Relaxed structures: P6322 BaAl2O4(0001) on R-3 MnTiO3(0001)

1 cell of BaAl2O4(0001) on 1 of MnTiO3(0001), with [11-20] along [1-210]; the film is strained by −1.4% and −1.4% in the plane and +0.8% along its normal. The learned potential PET-MAD placed the film on the substrate, for up to three pairs of terminations. DFT then relaxed up to 6 Å on each side of the interface, with the rest of the substrate held and the rest of the film rigid, and the same atoms of each slab alone.

The interface (10 Al, 5 Ba, 8 Mn, 44 O and 8 Ti atoms), relaxed in r2SCAN+rVV10:
75
Lattice="5.113 0 0 -2.5565 4.428 0 0 0 51.84" pbc="T T F"
Mn 2.553 4.427 6.559
O 1.883 0.045 6.835
O 4.13 1.609 6.834
O 1.65 2.772 6.837
Ti -0.003 2.952 7.635
Ti 2.553 1.476 8.152
O 0.862 1.614 9.005
O -1.589 2.873 9.005
O 0.726 4.368 9.004
Mn 0 0.001 9.937
Mn 0 2.953 10.508
O 1.557 0.114 11.406
O 4.236 1.292 11.406
O 1.876 3.022 11.406
Ti 2.557 1.476 12.239
Ti 0 0 12.787
O 3.433 0.184 13.62
O 0.999 1.363 13.62
O 3.237 2.881 13.62
Mn 0 2.952 14.52
Mn 2.557 1.476 15.221
O -0.68 1.546 16.121
O 1.557 3.066 16.121
O -0.877 4.244 16.121
Ti 0 0 16.953
Ti 0 2.952 17.502
O 0.68 1.405 18.335
O -1.679 3.136 18.335
O 0.999 4.314 18.335
Mn 2.557 1.476 19.196
Mn 0.002 0.001 19.923
O 1.879 0.084 20.788
O 4.106 1.584 20.788
O 1.693 2.762 20.787
Ti 0.003 2.953 21.588
Ti 2.56 1.477 22.166
O 0.867 1.71 23
O -1.506 2.828 23
O 0.65 4.323 23
Mn 0.005 0.002 24.006
Al 0.006 2.954 24.452
O -0.831 1.546 25.244
O 1.644 2.933 25.244
O -0.796 4.383 25.244
Al 2.562 1.478 25.68
O 2.563 1.478 27.432
Ba 0.006 0.003 27.496
Al 2.563 1.479 29.177
O 3.343 0.003 29.68
O 0.895 1.542 29.678
O -1.661 2.893 29.677
Al 0.007 2.955 30.167
Ba 0.006 0.003 31.912
O 0.006 2.955 31.912
Al 0.006 2.954 33.656
O 1.783 0.003 34.145
O -0.882 1.541 34.145
O 1.674 2.892 34.145
Al 2.563 1.479 34.634
Ba 0.006 0.003 36.378
O 2.563 1.478 36.378
Al 2.563 1.479 38.123
O 3.343 0.003 38.613
O 0.895 1.542 38.611
O -1.661 2.893 38.61
Al 0.007 2.955 39.1
Ba 0.007 0.003 40.846
O 0.003 2.955 40.845
Al 0.007 2.955 42.589
O 1.782 0.008 43.079
O -0.884 1.536 43.08
O 1.683 2.891 43.072
Al 2.564 1.48 43.661
Ba 0.005 0.003 45.155
O 2.56 1.484 45.393

The strained slab of P6322 BaAl2O4(0001) alone (10 Al, 5 Ba and 20 O atoms), relaxed in r2SCAN+rVV10:
35
Lattice="5.113 0 0 -2.5565 4.428 0 0 0 33.6" pbc="T T F"
Al 0.014 2.975 6.627
O 1.794 0.02 6.817
O -0.873 1.57 6.858
O 1.675 2.91 6.854
Al 2.567 1.493 7.282
Ba 0.012 0.013 9.044
O 2.559 1.472 9.039
Al 2.564 1.48 10.783
O 3.344 0.005 11.276
O 0.896 1.543 11.274
O -1.66 2.894 11.274
Al 0.008 2.957 11.764
Ba 0.008 0.004 13.508
O 0.007 2.957 13.508
Al 0.007 2.956 15.252
O 1.784 0.004 15.741
O -0.881 1.542 15.742
O 1.675 2.894 15.741
Al 2.564 1.48 16.23
Ba 0.007 0.004 17.975
O 2.564 1.48 17.975
Al 2.564 1.481 19.719
O 3.344 0.005 20.209
O 0.896 1.543 20.208
O -1.66 2.894 20.207
Al 0.008 2.957 20.697
Ba 0.008 0.004 22.443
O 0.004 2.957 22.441
Al 0.008 2.957 24.185
O 1.783 0.01 24.675
O -0.882 1.538 24.676
O 1.684 2.893 24.668
Al 2.565 1.482 25.257
Ba 0.007 0.004 26.751
O 2.561 1.486 26.99

The interface (10 Al, 5 Ba, 8 Mn, 44 O and 8 Ti atoms), relaxed in r2SCAN+rVV10:
75
Lattice="5.113 0 0 -2.5565 4.428 0 0 0 53.76" pbc="T T F"
Mn 2.553 4.427 7.36
O 1.883 0.045 7.636
O 4.13 1.609 7.635
O 1.65 2.772 7.638
Ti -0.003 2.952 8.436
Ti 2.553 1.476 8.954
O 0.862 1.614 9.806
O -1.589 2.873 9.806
O 0.726 4.368 9.805
Mn 0 0.001 10.738
Mn 0 2.953 11.309
O 1.557 0.114 12.207
O 4.236 1.292 12.207
O 1.876 3.022 12.207
Ti 2.557 1.476 13.039
Ti 0 0 13.588
O 3.433 0.184 14.421
O 0.999 1.363 14.421
O 3.237 2.881 14.421
Mn 0 2.952 15.32
Mn 2.557 1.476 16.022
O -0.68 1.546 16.922
O 1.557 3.066 16.922
O -0.877 4.244 16.922
Ti 0 0 17.754
Ti 0 2.952 18.303
O 0.68 1.405 19.136
O -1.679 3.136 19.136
O 0.999 4.314 19.136
Mn 2.557 1.476 19.999
Mn 0.001 0 20.707
O 1.865 0.057 21.598
O 4.134 1.585 21.597
O 1.677 2.785 21.597
Ti 0.002 2.952 22.474
Ti 2.559 1.476 22.935
O 0.93 1.711 23.806
O -1.536 2.769 23.806
O 0.615 4.376 23.805
Mn 0.003 0 24.24
Ba 0.007 2.955 26.229
O 2.557 4.427 26.171
Al 0.007 0.003 27.908
O 3.451 0.06 28.413
O 0.894 1.423 28.4
O 3.353 2.957 28.408
Al 2.564 1.481 28.889
O 2.558 1.483 30.632
Ba 0.006 2.957 30.634
Al 2.561 1.482 32.376
O 1.673 0.069 32.867
O 4.229 1.419 32.864
O 1.781 2.958 32.865
Al 0.004 0.006 33.354
O 0.004 0.007 35.099
Ba 0.004 2.958 35.099
Al 0.003 0.006 36.843
O 3.448 0.069 37.332
O 0.892 1.42 37.332
O 3.34 2.958 37.331
Al 2.56 1.482 37.821
O 2.56 1.482 39.565
Ba 0.004 2.958 39.565
Al 2.561 1.482 41.309
O 1.673 0.069 41.8
O 4.229 1.419 41.797
O 1.781 2.958 41.798
Al 0.004 0.006 42.287
O 0.005 0.01 44.031
Ba 0.002 2.958 44.038
Al 0.002 0.007 45.785
O 3.445 0.077 46.222
O 0.896 1.416 46.233
O 3.33 2.954 46.225
Al 2.557 1.482 46.46

The strained slab of P6322 BaAl2O4(0001) alone (10 Al, 5 Ba and 20 O atoms), relaxed in r2SCAN+rVV10:
35
Lattice="5.113 0 0 -2.5565 4.428 0 0 0 33.6" pbc="T T F"
O 0.024 0.021 6.618
Ba -0.012 2.965 6.862
Al -0.001 0.018 8.351
O 3.438 0.074 8.907
O 0.872 1.435 8.936
O 3.335 2.974 8.929
Al 2.552 1.491 9.413
O 2.563 1.482 11.158
Ba 0 2.966 11.165
Al 2.56 1.487 12.903
O 1.672 0.074 13.394
O 4.229 1.424 13.391
O 1.781 2.964 13.392
Al 0.004 0.011 13.882
O 0.003 0.012 15.626
Ba 0.003 2.964 15.626
Al 0.003 0.012 17.37
O 3.448 0.074 17.859
O 0.892 1.425 17.859
O 3.34 2.964 17.859
Al 2.56 1.488 18.348
O 2.559 1.488 20.092
Ba 0.003 2.964 20.093
Al 2.56 1.487 21.837
O 1.672 0.074 22.327
O 4.229 1.424 22.324
O 1.781 2.964 22.325
Al 0.004 0.011 22.815
O 0.004 0.015 24.558
Ba 0.001 2.963 24.566
Al 0.001 0.013 26.312
O 3.444 0.083 26.749
O 0.895 1.421 26.76
O 3.329 2.959 26.752
Al 2.557 1.488 26.988
